Relaxed crystal structures

HfNbTc2 (Fm-3m), relaxed in r2SCAN:
{"group": "Fm-3m", "cell": {"a": 6.419}, "sites": [["Hf", "4a", 0, 0, 0], ["Nb", "4b", 0.5, 0.5, 0.5], ["Tc", "8c", 0.25, 0.25, 0.25]]}

Ni2NbGe (Fm-3m), relaxed in r2SCAN:
{"group": "Fm-3m", "cell": {"a": 5.938}, "sites": [["Ge", "4a", 0, 0, 0], ["Nb", "4b", 0.5, 0.5, 0.5], ["Ni", "8c", 0.25, 0.25, 0.25]]}

MgNbRh2 (Fm-3m), relaxed in r2SCAN:
{"group": "Fm-3m", "cell": {"a": 6.258}, "sites": [["Mg", "4a", 0, 0, 0], ["Nb", "4b", 0.5, 0.5, 0.5], ["Rh", "8c", 0.25, 0.25, 0.25]]}
